Relaxed structures: Fm-3m Pt(111) on P6/mmm MgB2(0001)

16 cells of Pt(111) on 13 of MgB2(0001), with [1-10] along [7-5-20]; the film is strained by −0.6% and −0.6% in the plane and +1.1% along its normal. The learned potential PET-MAD placed the film on the substrate, for up to three pairs of terminations. DFT then relaxed up to 6 Å on each side of the interface, with the rest of the substrate held and the rest of the film rigid, and the same atoms of each slab alone.

The interface (B104Mg52Pt96), relaxed in r2SCAN+rVV10:
252
Lattice="-3.0675 10.6262 0 -7.6688 -7.9696 0 0 0 40.32" pbc="T T F"
B -7.665 -6.188 7.308
B -7.668 -4.418 7.311
B -4.6 -4.418 7.311
B -6.131 -3.532 7.308
B -9.202 -1.761 7.311
B -6.134 -1.761 7.311
B -3.067 -1.761 7.311
B -7.665 -0.875 7.308
B -4.598 -0.875 7.308
B -1.53 -0.875 7.308
B -7.668 0.895 7.311
B -4.6 0.895 7.311
B -1.533 0.895 7.311
B -9.199 1.781 7.308
B -6.131 1.781 7.308
B -3.064 1.781 7.308
B -9.202 3.552 7.311
B -6.134 3.552 7.311
B -3.067 3.552 7.311
B -7.665 4.438 7.308
B -4.598 4.438 7.308
B -1.53 4.438 7.308
B -4.6 6.208 7.311
B -6.131 7.094 7.308
B -3.064 7.094 7.308
B -3.067 8.865 7.311
Mg -6.137 -5.308 8.985
Mg -7.671 -2.651 8.985
Mg -4.603 -2.651 8.985
Mg -9.204 0.005 8.985
Mg -6.137 0.005 8.985
Mg -3.069 0.005 8.985
Mg -0.002 0.005 8.985
Mg -7.671 2.662 8.985
Mg -4.603 2.662 8.985
Mg -1.536 2.662 8.985
Mg -6.137 5.318 8.985
Mg -3.069 5.318 8.985
Mg -4.603 7.975 8.985
B -7.668 -6.199 10.732
B -7.666 -4.429 10.729
B -4.599 -4.429 10.729
B -6.134 -3.542 10.732
B -9.2 -1.773 10.729
B -6.133 -1.772 10.729
B -3.065 -1.773 10.729
B -7.668 -0.886 10.732
B -4.6 -0.886 10.732
B -1.533 -0.886 10.732
B -7.666 0.884 10.729
B -4.599 0.884 10.729
B -1.531 0.884 10.729
B -9.202 1.771 10.732
B -6.134 1.771 10.732
B -3.067 1.771 10.732
B -9.2 3.541 10.729
B -6.133 3.541 10.729
B -3.065 3.541 10.729
B -7.668 4.427 10.732
B -4.6 4.427 10.732
B -1.533 4.427 10.732
B -4.599 6.197 10.729
B -6.134 7.084 10.732
B -3.067 7.084 10.732
B -3.065 8.854 10.729
Mg -6.135 -5.313 12.435
Mg -7.669 -2.656 12.435
Mg -4.601 -2.656 12.435
Mg -9.202 0 12.435
Mg -6.135 0 12.435
Mg -3.067 0 12.435
Mg 0 0 12.435
Mg -7.669 2.657 12.435
Mg -4.601 2.657 12.435
Mg -1.534 2.657 12.435
Mg -6.135 5.313 12.435
Mg -3.067 5.313 12.435
Mg -4.601 7.97 12.435
B -7.669 -6.199 14.18
B -7.669 -4.428 14.18
B -4.601 -4.428 14.18
B -6.135 -3.542 14.18
B -9.202 -1.771 14.18
B -6.135 -1.771 14.18
B -3.067 -1.771 14.18
B -7.669 -0.885 14.18
B -4.601 -0.885 14.18
B -1.534 -0.885 14.18
B -7.669 0.886 14.18
B -4.601 0.885 14.18
B -1.534 0.885 14.18
B -9.202 1.771 14.18
B -6.135 1.771 14.18
B -3.067 1.771 14.18
B -9.202 3.542 14.18
B -6.135 3.542 14.18
B -3.067 3.542 14.18
B -7.669 4.428 14.18
B -4.601 4.428 14.18
B -1.534 4.428 14.18
B -4.601 6.199 14.18
B -6.135 7.084 14.18
B -3.067 7.084 14.18
B -3.067 8.855 14.18
Mg -7.667 -7.968 15.923
Mg -6.136 -5.315 15.923
Mg -7.669 -2.656 15.925
Mg -4.598 -2.657 15.925
Mg -9.2 -0.003 15.924
Mg -6.128 -0.001 15.933
Mg -3.065 0.005 15.932
Mg -7.666 2.65 15.93
Mg -4.602 2.655 15.938
Mg -1.537 2.66 15.931
Mg -6.138 5.307 15.929
Mg -3.073 5.312 15.929
Mg -4.603 7.97 15.923
B -7.675 -6.177 17.675
B -7.664 -4.433 17.674
B -4.606 -4.449 17.674
B -6.135 -3.53 17.665
B -9.202 -1.787 17.674
B -6.117 -1.796 17.678
B -3.056 -1.782 17.68
B -7.664 -0.878 17.679
B -4.58 -0.877 17.69
B -1.525 -0.866 17.674
B -7.656 0.85 17.684
B -4.582 0.865 17.715
B -1.516 0.888 17.683
B -9.207 1.771 17.669
B -6.138 1.767 17.709
B -3.061 1.796 17.712
B -9.197 3.522 17.674
B -6.147 3.517 17.704
B -3.07 3.541 17.705
B -7.686 4.426 17.679
B -4.622 4.446 17.703
B -1.547 4.458 17.681
B -4.618 6.186 17.677
B -6.139 7.093 17.676
B -3.08 7.101 17.67
B -3.061 8.84 17.659
Mg -4.627 2.668 19.343
Mg -6.178 -5.309 19.394
Mg -4.557 -2.705 19.399
Mg -7.637 -2.634 19.392
Mg -9.221 -0.057 19.383
Mg -6.055 -0.114 19.402
Mg -2.93 0.031 19.401
Mg -7.729 2.538 19.395
Mg -10.688 2.661 19.383
Mg -1.502 2.793 19.407
Mg -6.259 5.289 19.407
Mg -3.156 5.402 19.399
Mg -4.601 8.006 19.389
Pt -3.315 7.237 21.541
Pt -6.803 -6.698 21.577
Pt -4.859 -4.66 21.558
Pt -7.579 -4.1 21.555
Pt -3 -2.712 21.588
Pt -5.748 -2.01 21.58
Pt -8.364 -1.36 21.583
Pt -1.12 -0.771 21.552
Pt -9.132 1.345 21.554
Pt -3.855 -0.072 21.731
Pt -6.497 0.709 21.73
Pt -1.866 1.825 21.699
Pt -7.139 3.365 21.695
Pt -2.532 4.509 21.676
Pt -5.167 5.268 21.681
Pt -4.5 2.596 21.83
Pt -2.982 8.801 23.942
Pt -6.418 -5.143 23.954
Pt -4.532 -3.132 23.961
Pt -7.221 -2.502 23.959
Pt -2.602 -1.171 23.987
Pt -5.333 -0.502 24.027
Pt -8.006 0.174 23.99
Pt -0.66 0.802 23.98
Pt -8.732 2.84 23.977
Pt -1.42 3.456 24.003
Pt -6.804 4.87 24.006
Pt -2.209 6.144 23.971
Pt -4.883 6.837 23.977
Pt -3.36 1.471 24.068
Pt -6.069 2.188 24.069
Pt -4.105 4.173 24.057
Pt -7.95 -5.574 26.282
Pt -6.048 -3.575 26.269
Pt -8.729 -2.913 26.279
Pt -4.135 -1.583 26.284
Pt -6.829 -0.926 26.288
Pt -9.504 -0.254 26.273
Pt -2.2 0.402 26.295
Pt -4.902 1.072 26.313
Pt -7.591 1.738 26.296
Pt -10.259 2.397 26.271
Pt -2.967 3.068 26.308
Pt -5.662 3.749 26.309
Pt -8.344 4.401 26.28
Pt -3.74 5.74 26.291
Pt -6.429 6.406 26.282
Pt -4.509 8.386 26.271
Pt -6.803 -6.633 28.553
Pt -4.886 -4.641 28.553
Pt -7.57 -3.977 28.553
Pt -2.969 -2.649 28.553
Pt -5.653 -1.984 28.553
Pt -8.337 -1.32 28.553
Pt -1.051 -0.656 28.553
Pt -3.735 0.008 28.553
Pt -6.419 0.672 28.553
Pt -9.104 1.336 28.553
Pt -1.818 2 28.553
Pt -4.502 2.664 28.553
Pt -7.186 3.329 28.553
Pt -2.585 4.657 28.553
Pt -5.269 5.321 28.553
Pt -3.352 7.313 28.553
Pt -6.418 -5.083 30.825
Pt -4.501 -3.091 30.825
Pt -7.185 -2.426 30.825
Pt -2.583 -1.098 30.825
Pt -5.267 -0.434 30.825
Pt -7.952 0.23 30.825
Pt -0.666 0.894 30.825
Pt -3.35 1.558 30.825
Pt -6.034 2.223 30.825
Pt -8.718 2.887 30.825
Pt -1.433 3.551 30.825
Pt -4.117 4.215 30.825
Pt -6.801 4.879 30.825
Pt -2.2 6.207 30.825
Pt -4.884 6.872 30.825
Pt -2.967 8.864 30.825
Pt -7.95 -5.522 33.136
Pt -6.033 -3.529 33.136
Pt -8.717 -2.865 33.136
Pt -4.116 -1.537 33.136
Pt -6.8 -0.873 33.136
Pt -9.484 -0.209 33.136
Pt -2.198 0.455 33.136
Pt -4.882 1.12 33.136
Pt -7.566 1.784 33.136
Pt -10.251 2.448 33.136
Pt -2.965 3.112 33.136
Pt -5.649 3.776 33.136
Pt -8.333 4.44 33.136
Pt -3.732 5.769 33.136
Pt -6.416 6.433 33.136
Pt -4.499 8.425 33.136

The strained slab of Fm-3m Pt(111) alone (Pt96), relaxed in r2SCAN+rVV10:
96
Lattice="-3.0675 10.6262 0 -7.6688 -7.9696 0 0 0 25.6" pbc="T T F"
Pt -8.075 -6.144 7.089
Pt -6.158 -4.151 7.089
Pt -8.842 -3.487 7.089
Pt -4.241 -2.159 7.089
Pt -6.925 -1.495 7.089
Pt -9.609 -0.831 7.089
Pt -2.324 -0.167 7.089
Pt -5.008 0.497 7.089
Pt -7.692 1.162 7.089
Pt -10.376 1.826 7.089
Pt -3.09 2.49 7.089
Pt -5.775 3.154 7.089
Pt -8.459 3.818 7.089
Pt -3.857 5.147 7.089
Pt -6.541 5.811 7.089
Pt -4.624 7.803 7.089
Pt -7.68 -4.545 9.398
Pt -5.762 -2.552 9.398
Pt -8.446 -1.888 9.398
Pt -3.845 -0.56 9.398
Pt -6.529 0.104 9.398
Pt -9.213 0.768 9.398
Pt -1.928 1.432 9.398
Pt -4.612 2.096 9.398
Pt -7.296 2.761 9.398
Pt -9.98 3.425 9.398
Pt -2.695 4.089 9.398
Pt -5.379 4.753 9.398
Pt -8.063 5.417 9.398
Pt -3.462 6.745 9.398
Pt -6.146 7.41 9.398
Pt -4.229 9.402 9.398
Pt -6.509 -5.569 11.672
Pt -4.592 -3.577 11.672
Pt -7.276 -2.913 11.672
Pt -2.675 -1.584 11.672
Pt -5.359 -0.92 11.672
Pt -8.043 -0.256 11.672
Pt -0.757 0.408 11.672
Pt -3.442 1.072 11.672
Pt -6.125 1.736 11.672
Pt -8.81 2.4 11.672
Pt -1.524 3.065 11.672
Pt -4.208 3.729 11.672
Pt -6.892 4.393 11.672
Pt -2.291 5.721 11.672
Pt -4.975 6.385 11.672
Pt -3.058 8.378 11.672
Pt -8.036 -5.987 13.934
Pt -6.119 -3.994 13.934
Pt -8.803 -3.33 13.934
Pt -4.202 -2.002 13.934
Pt -6.886 -1.338 13.934
Pt -9.57 -0.674 13.934
Pt -2.285 -0.01 13.934
Pt -4.969 0.654 13.934
Pt -7.653 1.318 13.934
Pt -10.337 1.983 13.934
Pt -3.052 2.647 13.934
Pt -5.736 3.311 13.934
Pt -8.42 3.975 13.934
Pt -3.818 5.303 13.934
Pt -6.503 5.968 13.934
Pt -4.585 7.96 13.934
Pt -6.884 -7.093 16.207
Pt -4.967 -5.101 16.207
Pt -7.651 -4.437 16.207
Pt -3.05 -3.108 16.207
Pt -5.734 -2.444 16.207
Pt -8.418 -1.78 16.207
Pt -1.133 -1.116 16.207
Pt -3.817 -0.452 16.207
Pt -6.501 0.213 16.207
Pt -9.185 0.877 16.207
Pt -1.9 1.541 16.207
Pt -4.584 2.205 16.207
Pt -7.268 2.869 16.207
Pt -2.666 4.197 16.207
Pt -5.351 4.861 16.207
Pt -3.433 6.854 16.207
Pt -6.499 -5.539 18.518
Pt -4.582 -3.547 18.518
Pt -7.266 -2.883 18.518
Pt -2.665 -1.555 18.518
Pt -5.349 -0.891 18.518
Pt -8.033 -0.226 18.518
Pt -0.748 0.438 18.518
Pt -3.432 1.102 18.518
Pt -6.116 1.766 18.518
Pt -8.8 2.43 18.518
Pt -1.515 3.094 18.518
Pt -4.199 3.759 18.518
Pt -6.883 4.423 18.518
Pt -2.281 5.751 18.518
Pt -4.966 6.415 18.518
Pt -3.048 8.407 18.518

The interface (B104Mg52Pt96), relaxed in r2SCAN+rVV10:
252
Lattice="-3.0675 10.6262 0 -7.6688 -7.9696 0 0 0 38.4" pbc="T T F"
Mg -6.135 -5.312 6.517
Mg -7.668 -2.655 6.517
Mg -4.601 -2.655 6.517
Mg -9.202 0.002 6.517
Mg -6.135 0.002 6.517
Mg -3.067 0.002 6.517
Mg 0 0.002 6.517
Mg -7.668 2.658 6.517
Mg -4.601 2.658 6.517
Mg -1.533 2.658 6.517
Mg -6.135 5.315 6.517
Mg -3.067 5.315 6.517
Mg -4.601 7.971 6.517
B -7.669 -6.197 8.168
B -7.668 -4.427 8.169
B -4.6 -4.427 8.169
B -6.135 -3.541 8.168
B -9.201 -1.771 8.169
B -6.134 -1.771 8.169
B -3.066 -1.771 8.169
B -7.669 -0.884 8.168
B -4.601 -0.884 8.168
B -1.534 -0.884 8.168
B -7.668 0.886 8.169
B -4.6 0.886 8.169
B -1.533 0.886 8.169
B -9.203 1.772 8.168
B -6.135 1.772 8.168
B -3.068 1.772 8.168
B -9.201 3.542 8.169
B -6.134 3.542 8.169
B -3.066 3.542 8.169
B -7.669 4.429 8.168
B -4.601 4.429 8.168
B -1.534 4.429 8.168
B -4.6 6.199 8.169
B -6.135 7.085 8.168
B -3.068 7.085 8.168
B -3.066 8.855 8.169
Mg -6.135 -5.31 9.906
Mg -7.669 -2.654 9.906
Mg -4.601 -2.654 9.906
Mg -9.203 0.003 9.906
Mg -6.135 0.003 9.906
Mg -3.068 0.003 9.906
Mg 0 0.003 9.906
Mg -7.669 2.659 9.906
Mg -4.601 2.659 9.906
Mg -1.534 2.659 9.906
Mg -6.135 5.316 9.906
Mg -3.068 5.316 9.906
Mg -4.601 7.972 9.906
B -7.669 -6.199 11.594
B -7.669 -4.428 11.594
B -4.601 -4.428 11.594
B -6.135 -3.542 11.594
B -9.202 -1.771 11.594
B -6.135 -1.771 11.594
B -3.067 -1.771 11.594
B -7.669 -0.885 11.594
B -4.601 -0.885 11.594
B -1.534 -0.885 11.594
B -7.669 0.886 11.594
B -4.601 0.885 11.594
B -1.534 0.885 11.594
B -9.202 1.771 11.594
B -6.135 1.771 11.594
B -3.067 1.771 11.594
B -9.202 3.542 11.594
B -6.135 3.542 11.594
B -3.067 3.542 11.594
B -7.669 4.428 11.594
B -4.601 4.428 11.594
B -1.534 4.428 11.594
B -4.601 6.199 11.594
B -6.135 7.084 11.594
B -3.067 7.084 11.594
B -3.067 8.855 11.594
Mg -6.135 -5.313 13.339
Mg -7.669 -2.656 13.339
Mg -4.601 -2.656 13.339
Mg -9.202 0 13.339
Mg -6.135 0 13.339
Mg -3.067 0 13.339
Mg 0 0 13.339
Mg -7.669 2.657 13.339
Mg -4.601 2.657 13.339
Mg -1.534 2.657 13.339
Mg -6.135 5.313 13.339
Mg -3.067 5.313 13.339
Mg -4.601 7.97 13.339
B -7.675 -6.187 15.098
B -7.661 -4.44 15.083
B -4.59 -4.444 15.097
B -6.138 -3.531 15.096
B -9.197 -1.779 15.095
B -6.125 -1.785 15.094
B -3.061 -1.788 15.105
B -7.677 -0.871 15.093
B -4.606 -0.879 15.099
B -1.542 -0.875 15.105
B -7.663 0.874 15.098
B -4.593 0.869 15.101
B -1.531 0.869 15.097
B -9.213 1.786 15.098
B -6.141 1.783 15.088
B -3.073 1.78 15.093
B -9.198 3.527 15.093
B -6.127 3.529 15.1
B -3.061 3.531 15.092
B -7.671 4.44 15.093
B -4.603 4.442 15.1
B -1.54 4.442 15.097
B -4.593 6.186 15.106
B -6.137 7.094 15.105
B -3.073 7.1 15.103
B -3.064 8.843 15.105
Mg -6.129 -5.317 16.809
Mg -7.666 -2.652 16.809
Mg -4.588 -2.673 16.842
Mg -9.215 0.016 16.841
Mg -6.138 -0.004 16.816
Mg -3.074 -0.022 16.844
Mg -0.017 -0.003 16.841
Mg -7.668 2.66 16.816
Mg -4.594 2.653 16.818
Mg -1.538 2.655 16.811
Mg -6.113 5.313 16.844
Mg -3.061 5.33 16.84
Mg -4.601 7.968 16.84
B -7.669 -6.197 18.459
B -6.134 -3.548 18.455
B -6.15 -1.78 18.492
B -7.664 -0.879 18.502
B -7.671 0.889 18.464
B -4.595 0.878 18.467
B -3.077 1.769 18.504
B -6.128 3.541 18.469
B -3.05 3.531 18.494
B -9.199 3.561 18.488
B -7.662 4.413 18.499
B -1.534 4.425 18.454
B -4.624 -4.457 18.573
B -7.665 -4.424 18.557
B -9.163 -1.778 18.568
B -3.067 -1.773 18.594
B -4.655 -0.883 18.588
B -1.534 -0.872 18.577
B -1.543 0.921 18.572
B -9.176 1.81 18.577
B -6.134 1.766 18.593
B -4.578 4.377 18.583
B -4.599 6.188 18.589
B -6.144 7.069 18.577
B -3.057 7.077 18.578
B -3.059 8.861 18.582
Pt -4.596 7.963 20.2
Pt -8.023 -5.981 20.519
Pt -6.145 -3.974 20.514
Pt -8.817 -3.355 20.509
Pt -4.195 -1.896 20.528
Pt -6.88 -1.343 20.531
Pt -9.587 -0.779 20.517
Pt -2.2 0.044 20.526
Pt -4.945 0.697 20.522
Pt -7.651 1.272 20.522
Pt -10.269 1.927 20.525
Pt -3.068 2.673 20.529
Pt -5.799 3.332 20.527
Pt -8.445 3.969 20.52
Pt -3.919 5.271 20.529
Pt -6.6 6.034 20.529
Pt -6.902 -7.123 22.845
Pt -7.66 -4.437 22.823
Pt -3.047 -3.085 22.808
Pt -5.72 -2.437 22.847
Pt -1.136 -1.147 22.802
Pt -3.812 -0.415 22.849
Pt -9.18 0.835 22.84
Pt -2.695 4.215 22.849
Pt -5.403 4.86 22.847
Pt -3.476 6.852 22.807
Pt -4.992 -5.103 22.857
Pt -8.426 -1.794 22.857
Pt -6.506 0.21 22.857
Pt -1.905 1.55 22.856
Pt -4.6 2.212 22.855
Pt -7.287 2.857 22.854
Pt -6.517 -5.54 25.131
Pt -4.588 -3.541 25.138
Pt -7.274 -2.884 25.128
Pt -2.671 -1.551 25.122
Pt -5.354 -0.888 25.137
Pt -8.045 -0.223 25.146
Pt -0.763 0.436 25.136
Pt -3.439 1.115 25.147
Pt -6.127 1.773 25.145
Pt -8.818 2.432 25.133
Pt -1.524 3.105 25.128
Pt -4.211 3.777 25.135
Pt -6.899 4.434 25.147
Pt -2.294 5.764 25.139
Pt -4.977 6.429 25.125
Pt -3.066 8.41 25.119
Pt -8.037 -5.94 27.406
Pt -6.119 -3.947 27.406
Pt -8.803 -3.283 27.406
Pt -4.202 -1.955 27.406
Pt -6.886 -1.291 27.406
Pt -9.57 -0.627 27.406
Pt -2.285 0.037 27.406
Pt -4.969 0.701 27.406
Pt -7.653 1.366 27.406
Pt -10.337 2.03 27.406
Pt -3.052 2.694 27.406
Pt -5.736 3.358 27.406
Pt -8.42 4.022 27.406
Pt -3.819 5.351 27.406
Pt -6.503 6.015 27.406
Pt -4.585 8.007 27.406
Pt -6.884 -7.046 29.678
Pt -4.967 -5.053 29.678
Pt -7.651 -4.389 29.678
Pt -3.05 -3.061 29.678
Pt -5.734 -2.397 29.678
Pt -8.418 -1.733 29.678
Pt -1.133 -1.069 29.678
Pt -3.817 -0.405 29.678
Pt -6.501 0.26 29.678
Pt -9.185 0.924 29.678
Pt -1.9 1.588 29.678
Pt -4.584 2.252 29.678
Pt -7.268 2.916 29.678
Pt -2.667 4.244 29.678
Pt -5.351 4.909 29.678
Pt -3.433 6.901 29.678
Pt -6.499 -5.492 31.989
Pt -4.582 -3.5 31.989
Pt -7.266 -2.836 31.989
Pt -2.665 -1.508 31.989
Pt -5.349 -0.843 31.989
Pt -8.033 -0.179 31.989
Pt -0.748 0.485 31.989
Pt -3.432 1.149 31.989
Pt -6.116 1.813 31.989
Pt -8.8 2.477 31.989
Pt -1.515 3.141 31.989
Pt -4.199 3.806 31.989
Pt -6.883 4.47 31.989
Pt -2.282 5.798 31.989
Pt -4.966 6.462 31.989
Pt -3.048 8.455 31.989
